Relaxed surfaces of Ti6Ga2C (P-3m1)

Miller indices refer to the conventional cell with roughly a = 5.8 Å, c = 4.7 Å. A slab's termination, or an adsorbate's site, needn't be the most stable one. Unless it was free, the lattice is the bulk crystal's, which may come from another functional.

A (01-11) slab (6 C, 12 Ga and 36 Ti atoms), relaxed in r2SCAN:
54
Lattice="5.7563 0 0 0 13.7357 0 0 0 24.4872" pbc="T T F"
Ti 1.427 3.821 7.465
Ti 4.329 3.821 7.465
Ti 1.451 10.689 7.465
Ti 4.305 10.689 7.465
Ti 2.878 1.517 8.58
Ga 0 1.683 8.574
Ti 0 8.385 8.58
Ga 2.878 8.551 8.574
C 2.878 3.641 8.85
C 0 10.509 8.85
Ti 2.878 5.759 8.955
Ti 0 12.627 8.955
Ga 0 5.607 9.129
Ga 2.878 12.475 9.129
Ti 1.408 3.468 10.304
Ti 4.348 3.468 10.304
Ti 1.47 10.336 10.304
Ti 4.287 10.336 10.304
Ti 1.413 0.558 10.772
Ti 4.343 0.558 10.772
Ti 1.465 7.426 10.772
Ti 4.291 7.426 10.772
Ga 2.878 5.251 11.928
Ga 0 12.119 11.928
Ti 0 5.172 12.012
Ti 2.878 12.04 12.012
C 2.878 0.369 12.244
C 0 7.237 12.244
Ti 2.878 2.434 12.475
Ti 0 9.302 12.475
Ga 0 2.355 12.559
Ga 2.878 9.223 12.559
Ti 1.413 0.18 13.715
Ti 4.343 0.18 13.715
Ti 1.465 7.048 13.715
Ti 4.291 7.048 13.715
Ti 1.47 4.138 14.183
Ti 4.287 4.138 14.183
Ti 1.408 11.006 14.183
Ti 4.348 11.006 14.183
Ga 2.878 1.999 15.358
Ga 0 8.867 15.358
Ti 0 1.847 15.532
Ti 2.878 8.715 15.532
C 0 3.965 15.637
C 2.878 10.833 15.637
Ga 2.878 5.924 15.913
Ti 0 6.089 15.907
Ga 0 12.791 15.913
Ti 2.878 12.957 15.907
Ti 1.451 3.785 17.022
Ti 4.305 3.785 17.022
Ti 1.427 10.653 17.022
Ti 4.329 10.653 17.022

A (11-21) slab (10 C, 20 Ga and 60 Ti atoms), relaxed in r2SCAN:
90
Lattice="9.9702 0 0 0 11.0634 0 0 0 25.7961" pbc="T T F"
Ti 5.641 1.59 7.538
Ti 0.991 1.837 7.478
Ti 6.68 4.482 7.47
Ti 0.655 7.122 7.538
Ti 5.976 7.368 7.478
Ti 1.695 10.014 7.47
Ga 1.634 4.58 7.601
Ga 6.619 10.111 7.601
C 0.027 0.028 7.857
C 5.012 5.56 7.857
Ti 8.294 1.018 8.477
Ti 4.137 3.739 8.51
Ti 3.309 6.55 8.477
Ti 9.122 9.271 8.51
Ti 9.19 3.867 8.56
Ti 4.205 9.398 8.56
Ga 3.263 0.983 8.69
Ga 8.248 6.514 8.69
Ga 6.652 3.032 9.791
Ga 1.667 8.564 9.791
Ti 0.814 0.224 9.858
Ti 5.81 0.335 9.892
Ti 1.672 2.991 9.856
Ti 5.799 5.755 9.858
Ti 0.825 5.866 9.892
Ti 6.657 8.523 9.856
C 9.943 4.03 10.458
C 4.958 9.561 10.458
Ti 9.12 2.201 11.01
Ti 4.144 2.298 11.005
Ga 3.306 5.034 11.009
Ti 4.135 7.733 11.01
Ti 9.129 7.83 11.005
Ga 8.292 10.566 11.009
Ti 8.237 5.018 11.119
Ti 3.252 10.549 11.119
Ga 1.654 1.546 12.293
Ti 6.696 1.533 12.289
Ti 0.827 4.279 12.339
Ti 5.807 4.352 12.304
Ti 1.711 7.065 12.289
Ga 6.639 7.077 12.293
Ti 5.813 9.81 12.339
Ti 0.822 9.884 12.304
C 4.985 2.537 12.898
C 0 8.068 12.898
Ti 4.163 0.721 13.492
Ti 9.143 0.795 13.457
Ti 3.274 3.541 13.507
Ga 8.316 3.528 13.503
Ti 4.158 6.326 13.457
Ti 9.148 6.253 13.492
Ga 3.331 9.059 13.503
Ti 8.259 9.072 13.507
Ti 1.733 0.056 14.677
Ti 6.719 5.587 14.677
Ga 6.664 0.039 14.787
Ti 5.826 2.775 14.791
Ti 0.85 2.872 14.786
Ga 1.679 5.571 14.787
Ti 0.841 8.307 14.791
Ti 5.836 8.404 14.786
C 0.027 1.044 15.338
C 5.012 6.576 15.338
Ti 8.299 2.082 15.94
Ti 4.16 4.739 15.904
Ti 9.156 4.85 15.939
Ti 3.313 7.614 15.94
Ti 9.146 10.27 15.904
Ti 4.171 10.381 15.939
Ga 3.318 2.042 16.005
Ga 8.303 7.573 16.005
Ga 6.707 4.091 17.106
Ga 1.722 9.622 17.106
Ti 0.78 1.207 17.236
Ti 5.765 6.738 17.236
Ti 5.833 1.335 17.286
Ti 1.676 4.055 17.319
Ti 0.848 6.866 17.286
Ti 6.661 9.587 17.319
C 9.943 5.046 17.939
C 4.958 10.577 17.939
Ga 8.336 0.494 18.195
Ga 3.351 6.025 18.195
Ti 3.291 0.592 18.326
Ti 8.979 3.237 18.318
Ti 4.33 3.483 18.258
Ti 8.276 6.123 18.326
Ti 3.994 8.769 18.318
Ti 9.315 9.015 18.258

A (02-21) slab (6 C, 12 Ga and 36 Ti atoms, net moment 1.1 μB), relaxed in r2SCAN with the first 18 atoms held:
54
Lattice="5.7563 0 0 -2.8782 10.6825 0 0 0 27.0387" pbc="T T F"
C 2.878 2.326 11.759
Ti -1.467 9.51 12.647
Ti 1.467 9.51 12.647
Ga 0 4.124 12.689
Ti 2.878 4.192 12.69
Ti 0 6.966 13.032
Ga 2.878 7.033 13.033
Ti 1.411 1.647 13.075
Ti 4.345 1.647 13.075
C 0 8.831 13.964
Ti 2.878 0.014 14.895
Ti 1.467 5.332 14.852
Ti 4.289 5.332 14.852
Ga 2.878 10.629 14.894
Ti 0 2.787 15.237
Ga 2.878 2.855 15.238
Ti -1.467 8.151 15.28
Ti 1.467 8.151 15.28
C 0 0.203 7.589
Ti 0 2.007 8.124
Ti -1.427 7.132 8.272
Ti 1.427 7.132 8.272
Ga 2.878 1.733 8.438
Ti 2.878 4.54 8.628
Ti -1.444 10.049 8.61
Ti 1.444 10.049 8.61
Ga 0 4.757 8.669
C 2.878 6.473 9.534
Ti 1.407 3.001 10.431
Ti 4.349 3.001 10.431
Ga 0 8.292 10.427
Ti 2.878 8.378 10.457
Ga 0 0.539 10.797
Ti 2.878 0.434 10.869
Ti -1.416 5.836 10.878
Ti 1.416 5.836 10.878
C 0 4.664 16.176
Ti 1.467 1.14 17.057
Ti 4.289 1.14 17.057
Ga 2.878 6.445 17.093
Ti 0 6.555 17.081
Ti 2.878 9.306 17.442
Ti 1.468 3.99 17.519
Ti 4.288 3.99 17.519
Ga 0 9.368 17.501
C 0 0.501 18.394
Ti -1.484 7.578 19.212
Ti 1.484 7.578 19.212
Ga 2.878 2.227 19.283
Ti 0 2.376 19.307
Ga 0 5.27 19.542
Ti 2.878 5.057 19.575
Ti -1.448 10.475 19.677
Ti 1.448 10.475 19.677

A (10-11) slab (6 C, 12 Ga and 36 Ti atoms, net moment 4 μB), relaxed in r2SCAN:
54
Lattice="5.7563 0 0 0 13.7357 0 0 0 25.5859" pbc="T T F"
C 0 -0.001 7.531
Ti 1.426 12.268 7.632
Ti 4.33 12.268 7.632
Ti 1.491 1.372 8.039
Ti 4.265 1.372 8.039
Ti 0 3.788 9.031
Ti 2.878 10.159 9.04
Ga 2.878 3.591 9.088
Ga 0 10.506 9.147
Ti 2.878 6.435 9.589
Ga 2.878 13.343 9.715
Ti 0 13.369 9.714
Ga 0 6.486 9.775
Ti 1.454 1.817 10.786
Ti 4.303 1.817 10.786
Ti 1.426 8.559 10.772
Ti 4.33 8.559 10.772
C 0 3.295 10.995
C 2.878 10.07 11.04
Ti 1.477 4.76 11.305
Ti 4.279 4.76 11.305
Ti 1.421 11.545 11.36
Ti 4.335 11.545 11.36
Ga 0 0.036 12.533
Ti 2.878 0.036 12.49
Ga 2.878 6.879 12.548
Ti 0 6.847 12.557
Ti 0 2.901 13.029
Ga 2.878 2.869 13.038
Ga 0 9.712 13.053
Ti 2.878 9.712 13.096
Ti 1.421 11.938 14.226
Ti 4.335 11.938 14.226
Ti 1.477 4.988 14.281
Ti 4.279 4.988 14.281
C 2.878 13.414 14.546
C 0 6.453 14.591
Ti 1.426 1.189 14.814
Ti 4.33 1.189 14.814
Ti 1.454 7.931 14.8
Ti 4.303 7.931 14.8
Ga 0 3.262 15.811
Ti 0 10.115 15.872
Ga 2.878 10.141 15.871
Ti 2.878 3.313 15.997
Ga 0 12.978 16.439
Ga 2.878 6.157 16.498
Ti 2.878 13.325 16.546
Ti 0 5.96 16.555
Ti 1.491 8.376 17.547
Ti 4.265 8.376 17.547
Ti 1.426 11.216 17.954
Ti 4.33 11.216 17.954
C 0 9.749 18.055

A (10-12) slab (10 C, 20 Ga and 60 Ti atoms, net moment 13.2 μB), relaxed in r2SCAN:
90
Lattice="5.7563 0 0 0 22.0655 0 0 0 28.9782" pbc="T T F"
Ti 1.432 20.683 7.627
Ti 4.324 20.683 7.627
C 0 0.023 8.024
Ti 2.878 18.417 8.479
Ga 0 18.479 8.536
Ti 1.492 1.155 8.929
Ti 4.264 1.155 8.929
Ti 1.414 16.253 9.635
Ti 4.342 16.253 9.635
Ti 0 21.032 9.962
Ga 2.878 21.011 9.967
C 2.878 17.549 10.303
Ti 0 13.954 10.495
Ga 2.878 2.924 10.593
Ti 0 3.118 10.592
Ga 2.878 14.026 10.576
Ti 1.406 18.832 11.055
Ti 4.35 18.832 11.055
Ti 1.452 0.712 11.673
Ti 4.305 0.712 11.673
Ti 1.453 11.739 11.687
Ti 4.303 11.739 11.687
Ti 2.878 5.472 11.886
Ga 0 16.548 12.046
Ga 0 5.471 12.075
Ti 2.878 16.595 12.155
C 0 2.057 12.322
C 0 13.043 12.318
Ti 2.878 9.269 12.445
Ga 0 9.563 12.632
Ga 0 20.561 12.829
Ti 2.878 20.58 12.801
Ti 1.478 3.364 13.044
Ti 4.278 3.364 13.044
Ti 1.468 14.342 13.052
Ti 4.288 14.342 13.052
Ti 1.431 7.173 13.616
Ti 4.325 7.173 13.616
Ti 1.422 18.298 13.928
Ti 4.334 18.298 13.928
Ga 2.878 1.038 14.142
Ti 0 1.064 14.14
Ga 2.878 12.053 14.077
Ti 0 12.104 14.19
C 2.878 8.525 14.32
C 2.878 19.609 14.658
Ti 0 5.004 14.839
Ga 2.878 5.03 14.836
Ti 0 16.029 14.788
Ga 2.878 16.081 14.901
Ti 1.422 9.835 15.05
Ti 4.334 9.835 15.05
Ti 1.431 20.96 15.362
Ti 4.325 20.96 15.362
Ti 1.478 2.704 15.934
Ti 4.278 2.704 15.934
Ti 1.468 13.792 15.926
Ti 4.288 13.792 15.926
Ga 0 7.572 16.15
Ti 2.878 7.554 16.177
Ga 0 18.57 16.347
Ti 2.878 18.865 16.534
C 0 4.011 16.656
C 0 15.091 16.66
Ti 2.878 11.539 16.823
Ga 0 0.597 16.903
Ga 0 11.586 16.932
Ti 2.878 0.596 17.092
Ti 1.452 5.356 17.305
Ti 4.305 5.356 17.305
Ti 1.453 16.395 17.291
Ti 4.303 16.395 17.291
Ti 1.406 9.301 17.923
Ti 4.35 9.301 17.923
Ti 0 2.95 18.386
Ga 2.878 3.144 18.385
Ga 2.878 14.107 18.402
Ti 0 14.179 18.483
C 2.878 10.585 18.675
Ti 0 7.101 19.016
Ga 2.878 7.123 19.011
Ti 1.414 11.881 19.343
Ti 4.342 11.881 19.343
Ti 1.492 4.913 20.049
Ti 4.264 4.913 20.049
Ga 0 9.654 20.442
Ti 2.878 9.717 20.5
C 0 6.045 20.954
Ti 1.432 7.451 21.351
Ti 4.324 7.451 21.351

A (01-12) slab (10 C, 20 Ga and 60 Ti atoms, net moment 8.3 μB), relaxed in r2SCAN:
90
Lattice="5.7563 0 0 0 22.0655 0 0 0 28.2942" pbc="T T F"
Ti 1.418 4.272 7.568
Ti 4.339 4.272 7.568
Ga 0 6.525 8.515
Ti 2.878 6.525 8.504
C 2.878 4.494 8.94
Ti 2.878 2.414 9.295
Ga 0 2.596 9.258
Ti 1.455 8.715 9.577
Ti 4.302 8.715 9.577
Ti 1.45 19.87 9.572
Ti 4.306 19.87 9.572
Ti 0 0.086 10.447
Ti 1.412 4.807 10.38
Ti 4.344 4.807 10.38
Ti 0 11.027 10.573
Ga 2.878 10.997 10.567
Ga 2.878 22.054 10.665
C 0 9.012 10.993
C 0 20.091 10.952
Ti 0 17.979 11.302
Ga 2.878 18.159 11.26
Ga 2.878 7.028 11.36
Ti 0 6.974 11.462
Ti 1.415 13.267 11.555
Ti 4.341 13.267 11.555
Ti 1.414 2.22 11.693
Ti 4.342 2.22 11.693
Ti 2.878 15.611 12.426
Ti 1.466 20.366 12.392
Ti 4.29 20.366 12.392
Ti 1.47 9.275 12.455
Ti 4.286 9.275 12.455
Ga 0 15.501 12.65
Ti 2.878 4.534 12.771
Ga 0 4.485 12.86
C 2.878 13.584 12.964
C 2.878 2.492 13.151
Ga 0 0.499 13.429
Ga 0 11.543 13.377
Ti 2.878 11.515 13.414
Ti 2.878 0.447 13.524
Ti 1.463 17.737 13.683
Ti 4.294 17.737 13.683
Ti 1.468 6.696 13.869
Ti 4.288 6.696 13.869
Ti 1.41 13.807 14.425
Ti 4.346 13.807 14.425
Ti 1.415 2.765 14.611
Ti 4.341 2.765 14.611
Ti 0 20.055 14.771
Ti 0 8.988 14.88
Ga 2.878 8.959 14.917
Ga 2.878 20.003 14.865
C 0 18.011 15.144
C 0 6.918 15.33
Ga 2.878 16.018 15.434
Ti 0 15.969 15.523
Ga 2.878 5.001 15.644
Ti 1.408 11.227 15.839
Ti 4.348 11.227 15.839
Ti 1.412 0.137 15.902
Ti 4.345 0.137 15.902
Ti 0 4.892 15.868
Ti 1.464 18.282 16.601
Ti 4.293 18.282 16.601
Ti 1.463 7.235 16.74
Ti 4.293 7.235 16.74
Ti 2.878 13.529 16.832
Ga 0 13.474 16.935
Ga 0 2.344 17.034
Ti 2.878 2.523 16.992
C 2.878 0.411 17.343
C 2.878 11.491 17.301
Ga 0 20.514 17.629
Ga 0 9.505 17.727
Ti 2.878 9.475 17.721
Ti 2.878 20.416 17.847
Ti 1.466 15.695 17.914
Ti 4.29 15.695 17.914
Ti 1.428 0.632 18.722
Ti 4.328 0.632 18.722
Ti 1.423 11.788 18.717
Ti 4.333 11.788 18.717
Ga 2.878 17.906 19.036
Ti 0 18.089 18.999
C 0 16.009 19.354
Ti 0 13.977 19.79
Ga 2.878 13.977 19.779
Ti 1.46 16.231 20.726
Ti 4.296 16.231 20.726

A (02-21) slab (6 C, 12 Ga and 36 Ti atoms, net moment 1.5 μB), relaxed in r2SCAN:
54
Lattice="5.7563 0 0 -2.8782 10.6825 0 0 0 28.3549" pbc="T T F"
Ti 1.425 2.927 7.489
Ti 4.331 2.927 7.489
Ti 2.878 0.501 7.833
Ga 0 0.588 7.838
C 2.878 2.37 8.778
Ti 2.878 4.331 9.492
Ga 0 4.097 9.613
Ti -1.487 9.493 9.558
Ti 1.487 9.493 9.558
Ti 0 6.9 9.876
Ga 2.878 7.057 9.992
Ti 1.416 1.702 10.084
Ti 4.341 1.702 10.084
C 0 8.771 10.799
Ti 1.458 5.312 11.734
Ti 4.299 5.312 11.734
Ti 0 10.646 11.783
Ga 2.878 10.603 11.794
Ti 0 2.782 12.224
Ga 2.878 2.867 12.159
Ti -1.455 8.167 12.174
Ti 1.455 8.167 12.174
C 0 4.674 13.079
Ti 1.477 1.122 13.961
Ti 4.279 1.122 13.961
Ti 0 6.528 14.011
Ga 2.878 6.463 13.998
Ti 2.878 9.281 14.344
Ti 1.477 4.005 14.394
Ti 4.279 4.005 14.394
Ga 0 9.346 14.357
C 0 0.453 15.276
Ti 0 2.346 16.131
Ga 2.878 2.26 16.196
Ti -1.423 7.643 16.181
Ti 1.423 7.643 16.181
Ga 0 5.206 16.561
Ti 2.878 5.164 16.572
Ti -1.421 10.498 16.621
Ti 1.421 10.498 16.621
C 2.878 7.039 17.556
Ti 1.416 3.426 18.271
Ti 4.341 3.426 18.271
Ga 0 8.753 18.363
Ti 2.878 8.91 18.479
Ga 0 1.03 18.742
Ti -1.391 6.317 18.797
Ti 1.391 6.317 18.797
Ti 2.878 0.796 18.863
C 2.878 2.757 19.576
Ga 0 4.539 20.517
Ti 2.878 4.626 20.522
Ti 1.425 2.201 20.866
Ti 4.331 2.201 20.866

A (11-20) slab (8 C, 16 Ga and 48 Ti atoms), relaxed in r2SCAN:
72
Lattice="9.448 0 0 0 9.9702 0 0 0 26.2684" pbc="T T F"
Ti 1.212 4.064 7.45
Ti 5.936 4.064 7.45
Ti 3.512 5.906 7.45
Ti 8.236 5.906 7.45
C 0 4.985 8.804
C 4.724 4.985 8.804
Ga 1.145 1.723 8.897
Ga 5.869 1.723 8.897
Ti 3.49 3.297 8.869
Ti 8.214 3.297 8.869
Ti 1.234 6.673 8.869
Ti 5.958 6.673 8.869
Ga 3.579 8.247 8.897
Ga 8.303 8.247 8.897
Ti 3.525 0.797 10.145
Ti 8.249 0.797 10.145
Ti 1.199 9.173 10.145
Ti 5.923 9.173 10.145
Ti 1.194 4.192 10.34
Ti 5.918 4.192 10.34
Ti 3.53 5.778 10.34
Ti 8.254 5.778 10.34
C 0 0 11.676
C 4.724 0 11.676
Ti 1.195 1.695 11.685
Ti 5.919 1.695 11.685
Ga 3.568 3.307 11.695
Ga 8.292 3.307 11.695
Ga 1.156 6.663 11.695
Ga 5.88 6.663 11.695
Ti 3.529 8.275 11.685
Ti 8.253 8.275 11.685
Ti 3.517 0.85 13.15
Ti 8.241 0.85 13.15
Ti 1.207 4.135 13.119
Ti 5.931 4.135 13.119
Ti 3.517 5.835 13.119
Ti 8.241 5.835 13.119
Ti 1.207 9.12 13.15
Ti 5.931 9.12 13.15
Ga 1.156 1.678 14.573
Ga 5.88 1.678 14.573
Ti 3.529 3.29 14.584
Ti 8.253 3.29 14.584
C 0 4.985 14.592
C 4.724 4.985 14.592
Ti 1.195 6.68 14.584
Ti 5.919 6.68 14.584
Ga 3.568 8.292 14.573
Ga 8.292 8.292 14.573
Ti 3.53 0.793 15.928
Ti 8.254 0.793 15.928
Ti 1.194 9.177 15.928
Ti 5.918 9.177 15.928
Ti 1.199 4.188 16.124
Ti 5.923 4.188 16.124
Ti 3.525 5.783 16.124
Ti 8.249 5.783 16.124
Ti 1.234 1.688 17.4
Ti 5.958 1.688 17.4
Ga 3.579 3.262 17.372
Ga 8.303 3.262 17.372
Ga 1.145 6.708 17.372
Ga 5.869 6.708 17.372
Ti 3.49 8.282 17.4
Ti 8.214 8.282 17.4
C 0 0 17.465
C 4.724 0 17.465
Ti 3.512 0.921 18.819
Ti 8.236 0.921 18.819
Ti 1.212 9.049 18.819
Ti 5.936 9.049 18.819

A (22-41) slab (8 C, 16 Ga and 48 Ti atoms, net moment 2.5 μB), relaxed in r2SCAN:
72
Lattice="9.9702 0 0 4.9851 9.8766 0 0 0 26.4347" pbc="T T F"
Ga 8.357 4.883 7.602
Ti 5.89 9.764 7.558
Ti 8.976 2.243 8.065
Ti 6.655 7.071 8.107
C 4.887 8.161 8.282
Ti 10.807 4.466 8.705
Ti 5.902 4.3 8.82
Ga 8.201 9.297 8.818
Ti 13.261 9.365 8.849
Ti 9.074 6.722 9.435
Ti 1.671 1.667 9.452
Ga 6.72 1.725 9.527
Ti 4.152 6.615 9.458
C 9.976 2.879 9.719
Ga 3.299 4.019 10.084
Ti 10.764 8.992 10.09
Ti 8.265 4.013 10.195
Ti 5.753 8.826 10.202
Ti 4.204 1.375 10.66
Ti 9.192 1.249 10.807
Ga 6.637 6.25 10.813
Ti 11.656 6.217 10.835
C 9.968 7.375 11.163
Ti 5.792 3.632 11.46
Ti 10.8 3.561 11.51
Ga 13.274 8.466 11.48
Ti 8.272 8.535 11.551
Ga 1.668 0.901 12.158
Ti 6.683 0.851 12.165
Ti 4.145 5.826 12.167
Ti 9.104 5.802 12.226
C 4.978 2.007 12.492
Ti 3.285 3.155 12.847
Ga 8.313 3.118 12.86
Ti 5.847 8.105 12.906
Ti 10.831 8.089 12.924
Ti 4.123 0.419 13.529
Ti 9.109 0.435 13.51
Ti 6.685 5.37 13.588
Ga 11.627 5.406 13.575
C 4.993 6.518 13.942
Ti 10.837 2.722 14.208
Ti 5.826 2.699 14.268
Ga 8.302 7.624 14.276
Ti 13.258 7.673 14.269
Ti 9.14 4.964 14.925
Ti 6.683 9.866 14.884
Ga 6.666 0.058 14.955
Ti 4.178 4.893 14.975
C 9.972 1.15 15.272
Ga 3.333 2.275 15.621
Ti 8.284 2.308 15.6
Ti 10.748 7.276 15.628
Ti 5.766 7.15 15.775
Ti 11.676 4.512 16.24
Ti 9.202 9.575 16.233
Ti 14.161 9.409 16.344
Ga 6.671 4.506 16.351
C 9.965 5.645 16.716
Ga 13.22 6.799 16.907
Ti 10.866 1.802 17
Ti 5.818 1.909 16.977
Ti 8.299 6.857 16.983
Ti 4.068 4.224 17.614
Ti 11.664 9.036 17.585
Ga 6.754 9.105 17.617
Ti 9.134 4.058 17.73
C 5.084 0.364 18.152
Ti 3.315 1.453 18.328
Ti 10.964 6.282 18.37
Ga 11.583 3.641 18.833
Ti 9.066 8.637 18.877
